Relaxed structures: Fm-3m YN(100) on P42/mnm SnO2(100)

6 cells of YN(100) on 5 of SnO2(100), with [01-3] along [012]; the film is strained by +3.7% and +2.5% in the plane and −1.2% along its normal. The learned potential PET-MAD placed the film on the substrate, for up to three pairs of terminations. DFT then relaxed up to 6 Å on each side of the interface, with the rest of the substrate held and the rest of the film rigid, and the same atoms of each slab alone.

The interface (60 N, 80 O, 40 Sn and 60 Y atoms), relaxed in r2SCAN+rVV10:
240
Lattice="-6.4097 4.7519 0 -3.2048 -9.5039 0 0 0 56" pbc="T T F"
O -3.206 -7.779 6.585
O -6.411 -3.027 6.585
O -3.206 -3.027 6.585
O -6.41 1.725 6.585
O -3.206 1.725 6.585
Sn -4.808 -7.183 7.619
Sn -8.013 -2.431 7.619
Sn -4.808 -2.431 7.619
Sn -1.603 -2.431 7.619
Sn -4.808 2.321 7.619
O -6.41 -6.079 8.478
O -3.205 -6.079 8.478
O -6.41 -1.327 8.478
O -3.205 -1.327 8.478
O -6.41 3.425 8.478
O -8.013 -3.779 9.136
O -4.809 -3.779 9.136
O -1.604 -3.779 9.136
O -4.809 0.973 9.136
O -1.604 0.973 9.136
Sn -3.206 -9.499 10.021
Sn -6.411 -4.747 10.021
Sn -3.206 -4.747 10.021
Sn -6.411 0.005 10.021
Sn -3.206 0.005 10.021
O -8.013 -5.681 10.928
O -4.809 -5.681 10.928
O -8.013 -0.93 10.928
O -4.809 -0.93 10.928
O -1.604 -0.93 10.928
O -3.205 -8.053 11.48
O -6.41 -3.301 11.48
O -3.205 -3.301 11.48
O -6.41 1.451 11.48
O -3.205 1.451 11.48
Sn -4.807 -7.128 12.393
Sn -8.012 -2.376 12.393
Sn -4.807 -2.376 12.393
Sn -1.602 -2.376 12.393
Sn -4.807 2.376 12.393
O -6.41 -6.204 13.316
O -3.205 -6.204 13.316
O -6.41 -1.452 13.316
O -3.205 -1.452 13.316
O -6.41 3.3 13.316
O -8.012 -3.828 13.845
O -4.807 -3.828 13.845
O -1.602 -3.828 13.845
O -4.807 0.923 13.845
O -1.602 0.924 13.845
Sn -6.41 -4.752 14.769
Sn -3.205 -4.752 14.769
Sn -6.41 0 14.769
Sn -3.205 0 14.769
Sn 0 0 14.769
O -8.012 -5.676 15.692
O -4.807 -5.676 15.692
O -8.012 -0.924 15.692
O -4.807 -0.923 15.692
O -1.602 -0.923 15.692
O -3.205 -8.052 16.221
O -6.41 -3.299 16.221
O -3.205 -3.3 16.221
O -6.41 1.452 16.221
O -3.205 1.452 16.221
Sn -4.807 -7.128 17.145
Sn -8.012 -2.376 17.145
Sn -4.807 -2.376 17.145
Sn -1.602 -2.376 17.145
Sn -4.807 2.376 17.145
O -6.41 -6.204 18.068
O -3.205 -6.204 18.068
O -6.41 -1.452 18.068
O -3.205 -1.452 18.068
O -6.41 3.3 18.068
O -8.012 -3.828 18.597
O -4.807 -3.828 18.597
O -1.602 -3.828 18.597
O -4.807 0.923 18.597
O -1.602 0.924 18.597
Sn -6.41 -4.752 19.521
Sn -3.205 -4.752 19.521
Sn -6.41 0 19.521
Sn -3.205 0 19.521
Sn 0 0 19.521
O -8.007 -5.681 20.413
O -4.813 -0.934 20.447
O -1.602 -0.93 20.444
O -4.803 -5.657 20.466
O -8.018 -0.918 20.476
O -3.198 -8.057 21.043
O -6.447 -3.326 21.03
O -3.217 -3.331 20.998
O -6.424 1.433 20.97
O -3.15 1.453 20.982
Sn -4.792 2.367 21.814
Sn -4.78 -7.084 21.93
Sn -4.829 -2.416 21.903
Sn -1.616 -2.401 21.886
Sn -8.022 -2.333 21.97
O -6.392 3.324 22.718
O -6.424 -6.181 22.802
O -3.235 -1.432 22.755
O -3.21 -6.141 22.94
O -6.381 -1.414 22.856
O -4.767 0.986 23.278
O -8.048 -3.737 23.485
O -4.826 -3.728 23.513
O -1.605 -3.698 23.483
O -1.594 1.091 23.534
Sn -3.173 -0.058 24.207
Sn -0.048 -0.136 24.242
Sn -6.353 0.082 24.241
Sn -6.464 -4.827 24.28
Sn -3.192 -4.773 24.52
O -1.651 -1.031 25.111
O -8.102 -5.562 25.312
O -7.822 -0.735 25.338
O -4.934 -5.376 25.504
O -4.717 -0.224 25.474
Y -2.313 -2.403 27.612
Y -7.211 -0.929 27.599
Y -5.493 3.881 27.614
Y -4.093 -7.221 27.664
N -3.152 -4.709 27.717
Y -5.513 -4.021 27.672
N -8 -3.243 27.727
Y -4.052 0.713 27.662
N -6.417 1.555 27.723
N -6.44 -6.48 27.809
N -4.837 -1.765 27.803
N -1.642 0.062 27.771
N -3.991 -7.182 30.012
Y -3.165 -4.819 30.025
N -5.572 -4.05 30.038
Y -8.004 -3.242 30.019
N -2.362 -2.427 30.015
Y -4.787 -1.658 30.042
N -7.228 -0.864 30.042
Y -1.582 -0.076 30.033
N -4.026 0.7 30.048
Y -6.4 1.511 30.022
N -5.58 3.898 30.049
Y -6.407 -6.406 30.058
Y -3.99 -7.198 32.442
N -6.394 -6.406 32.442
N -3.189 -4.822 32.442
Y -5.593 -4.03 32.442
N -7.996 -3.238 32.442
Y -2.388 -2.446 32.442
N -4.791 -1.654 32.442
Y -7.195 -0.862 32.442
N -1.587 -0.07 32.442
Y -3.99 0.722 32.442
N -6.394 1.514 32.442
Y -5.593 3.89 32.442
N -3.99 -7.198 34.857
Y -6.394 -6.406 34.857
Y -3.189 -4.822 34.857
N -5.593 -4.03 34.857
Y -7.996 -3.238 34.857
N -2.388 -2.446 34.857
Y -4.791 -1.654 34.857
N -7.195 -0.862 34.857
Y -1.587 -0.07 34.857
N -3.99 0.722 34.857
Y -6.394 1.514 34.857
N -5.593 3.89 34.857
Y -3.99 -7.198 37.271
N -6.394 -6.406 37.271
N -3.189 -4.822 37.271
Y -5.593 -4.03 37.271
N -7.996 -3.238 37.271
Y -2.388 -2.446 37.271
N -4.791 -1.654 37.271
Y -7.195 -0.862 37.271
N -1.587 -0.07 37.271
Y -3.99 0.722 37.271
N -6.394 1.514 37.271
Y -5.593 3.89 37.271
N -3.99 -7.198 39.686
Y -6.394 -6.406 39.686
Y -3.189 -4.822 39.686
N -5.593 -4.03 39.686
Y -7.996 -3.238 39.686
N -2.388 -2.446 39.686
Y -4.791 -1.654 39.686
N -7.195 -0.862 39.686
Y -1.587 -0.07 39.686
N -3.99 0.722 39.686
Y -6.394 1.514 39.686
N -5.593 3.89 39.686
Y -3.99 -7.198 42.101
N -6.394 -6.406 42.101
N -3.189 -4.822 42.101
Y -5.593 -4.03 42.101
N -7.996 -3.238 42.101
Y -2.388 -2.446 42.101
N -4.791 -1.654 42.101
Y -7.195 -0.862 42.101
N -1.587 -0.07 42.101
Y -3.99 0.722 42.101
N -6.394 1.514 42.101
Y -5.593 3.89 42.101
N -3.99 -7.198 44.515
Y -6.394 -6.406 44.515
Y -3.189 -4.822 44.515
N -5.593 -4.03 44.515
Y -7.996 -3.238 44.515
N -2.388 -2.446 44.515
Y -4.791 -1.654 44.515
N -7.195 -0.862 44.515
Y -1.587 -0.07 44.515
N -3.99 0.722 44.515
Y -6.394 1.514 44.515
N -5.593 3.89 44.515
Y -3.986 -7.199 46.937
Y -5.589 -4.031 46.937
Y -2.384 -2.447 46.937
Y -7.191 -0.863 46.937
Y -3.986 0.721 46.937
Y -5.589 3.889 46.937
N -6.399 -6.407 46.953
N -3.194 -4.823 46.953
N -8.002 -3.24 46.953
N -4.797 -1.655 46.953
N -1.592 -0.072 46.953
N -6.399 1.512 46.953
N -3.995 -7.202 49.248
N -5.598 -4.034 49.248
N -2.393 -2.45 49.248
N -7.2 -0.866 49.248
N -3.996 0.718 49.248
N -5.598 3.886 49.248
Y -6.394 -6.41 49.273
Y -3.189 -4.827 49.273
Y -7.996 -3.243 49.273
Y -4.791 -1.658 49.273
Y -1.587 -0.074 49.273
Y -6.394 1.51 49.273

The strained slab of Fm-3m YN(100) alone (60 N and 60 Y atoms), relaxed in r2SCAN+rVV10:
120
Lattice="-6.4097 4.7519 0 -3.2048 -9.5039 0 0 0 35.84" pbc="T T F"
Y -3.986 -7.218 7.133
Y -5.591 -4.048 7.133
Y -2.386 -2.467 7.133
Y -7.192 -0.882 7.134
Y -3.987 0.704 7.133
Y -5.591 3.869 7.134
N -6.416 -6.415 7.168
N -3.209 -4.83 7.168
N -8.017 -3.245 7.169
N -4.813 -1.663 7.168
N -1.607 -0.077 7.168
N -6.415 1.507 7.168
N -3.995 -7.212 9.452
Y -6.396 -6.423 9.471
Y -3.192 -4.839 9.471
N -5.598 -4.045 9.452
Y -7.999 -3.255 9.472
N -2.394 -2.461 9.452
Y -4.794 -1.671 9.471
N -7.2 -0.876 9.452
Y -1.589 -0.088 9.471
N -3.995 0.707 9.452
Y -6.396 1.496 9.472
N -5.598 3.876 9.452
Y -3.995 -7.213 11.885
N -6.398 -6.421 11.885
N -3.193 -4.837 11.885
Y -5.597 -4.045 11.885
N -8.001 -3.253 11.885
Y -2.392 -2.461 11.885
N -4.796 -1.669 11.885
Y -7.199 -0.877 11.885
N -1.591 -0.085 11.885
Y -3.994 0.707 11.885
N -6.398 1.499 11.885
Y -5.597 3.875 11.885
N -3.995 -7.213 14.299
Y -6.398 -6.421 14.299
Y -3.193 -4.837 14.299
N -5.597 -4.045 14.299
Y -8.001 -3.253 14.299
N -2.392 -2.461 14.299
Y -4.796 -1.669 14.299
N -7.199 -0.877 14.299
Y -1.591 -0.085 14.299
N -3.994 0.707 14.299
Y -6.398 1.499 14.299
N -5.597 3.875 14.299
Y -3.995 -7.213 16.714
N -6.398 -6.421 16.714
N -3.193 -4.837 16.714
Y -5.597 -4.045 16.714
N -8.001 -3.253 16.714
Y -2.392 -2.461 16.714
N -4.796 -1.669 16.714
Y -7.199 -0.877 16.714
N -1.591 -0.085 16.714
Y -3.994 0.707 16.714
N -6.398 1.499 16.714
Y -5.597 3.875 16.714
N -3.995 -7.213 19.128
Y -6.398 -6.421 19.128
Y -3.193 -4.837 19.128
N -5.597 -4.045 19.128
Y -8.001 -3.253 19.128
N -2.392 -2.461 19.128
Y -4.796 -1.669 19.128
N -7.199 -0.877 19.128
Y -1.591 -0.085 19.128
N -3.994 0.707 19.128
Y -6.398 1.499 19.128
N -5.597 3.875 19.128
Y -3.995 -7.213 21.543
N -6.398 -6.421 21.543
N -3.193 -4.837 21.543
Y -5.597 -4.045 21.543
N -8.001 -3.253 21.543
Y -2.392 -2.461 21.543
N -4.796 -1.669 21.543
Y -7.199 -0.877 21.543
N -1.591 -0.085 21.543
Y -3.994 0.707 21.543
N -6.398 1.499 21.543
Y -5.597 3.875 21.543
N -3.995 -7.213 23.958
Y -6.398 -6.421 23.958
Y -3.193 -4.837 23.958
N -5.597 -4.045 23.958
Y -8.001 -3.253 23.958
N -2.392 -2.461 23.958
Y -4.796 -1.669 23.958
N -7.199 -0.877 23.958
Y -1.591 -0.085 23.958
N -3.994 0.707 23.958
Y -6.398 1.499 23.958
N -5.597 3.875 23.958
Y -3.991 -7.213 26.38
N -6.404 -6.422 26.396
N -3.199 -4.838 26.396
Y -5.593 -4.045 26.38
N -8.006 -3.254 26.396
Y -2.388 -2.462 26.38
N -4.801 -1.671 26.396
Y -7.195 -0.878 26.38
N -1.596 -0.086 26.396
Y -3.991 0.706 26.38
N -6.404 1.498 26.396
Y -5.593 3.874 26.38
N -4 -7.217 28.691
Y -6.398 -6.426 28.715
Y -3.193 -4.841 28.715
N -5.602 -4.049 28.691
Y -8.001 -3.257 28.715
N -2.397 -2.465 28.691
Y -4.796 -1.673 28.715
N -7.205 -0.881 28.691
Y -1.591 -0.089 28.715
N -4 0.703 28.691
Y -6.398 1.494 28.715
N -5.602 3.871 28.691
